Computed properties of Be2CdZn2Te5 (I-4m2)

Be2CdZn2Te5 was derived from Mg2CdZn2Te5 (I-4m2; itself a constructed crystal) by replacing Mg by Be.

Structure relaxed by r2SCAN in a DFT program. Relaxed separately: the hybrid HSE06, PBEsol and the machine-learned potential PET-MAD-S 1.6.

Computing times, on virtual CPUs of a shared AMD EPYC server
Method | k-points | One run
r2SCAN | 5×5×5 | 85 s on 1 CPU
PBEsol | 5×5×5 | 41 s on 1 CPU
r2SCAN+D4 | 5×5×5 | 57 s on 1 CPU
HSEsol | 4×4×4 | 2.2 min on 2 CPUs
HSE06 | 4×4×4 | 2.1 min on 2 CPUs
PET-MAD-S 1.6 | n/a | under 1 s on 1 CPU
One run is the wall time to compute the 10-atom cell from scratch, at fixed geometry with those k-points, plus any analysis of its bands, orbitals and charges, which differs between methods. Semilocal runs correct the energies, forces and stresses of HSEsol and HSE06 for a coarse k-mesh, and a single run's time leaves them out.

Spin-orbit coupling is left out of the properties listed below, though the crystal holds Te. The HSE06 k-mesh is coarse, which can put its gap about 0.05 eV off.

Property | r2SCAN | HSE06 | PBEsol | PET-MAD-S 1.6
Band gap (eV) | 1.96 | 2.35 | 1.45 | n/a
Formation energy (eV/atom) | −0.487 | −0.526 | −0.340 | −0.514
Volume per atom (Å³) | 27.35 | 27.36 | 26.62 | 27.31
Mean static permittivity | 9.8 | n/a | 10.5 | n/a
Bulk modulus (GPa) | n/a | 51 | 52 | 48
Harmonic-mean electron mass (m_e) | 0.199 | 0.202 | 0.172 | n/a
Harmonic-mean hole mass (m_e) | 0.30 | 0.30 | 0.26 | n/a

In r2SCAN the gap is direct; the valence edge is mainly Te p.

At 0 K, r2SCAN finds no imaginary vibration at the zone centre.

The crystal is tetragonal (I-4m2). Its primitive cell in fractional coordinates:
a, b, c = 4.232, 4.232, 15.559 Å; α, β, γ = 97.82°, 82.18°, 90°
Be 0.2058 0.7942 0.5885
Be 0.7942 0.2058 0.4115
Zn 0.3894 0.6106 0.2212
Zn 0.6106 0.3894 0.7788
Cd 0 0 0
Te 0.25 0.25 0.5
Te 0.0598 0.4402 0.8803
Te 0.4402 0.0598 0.1197
Te 0.6622 0.8378 0.6757
Te 0.8378 0.6622 0.3243

Be has 4 Te at 2.50 to 2.51 Å; Zn has 4 Te at 2.62 to 2.64 Å; Cd has 4 Te at 2.80 Å.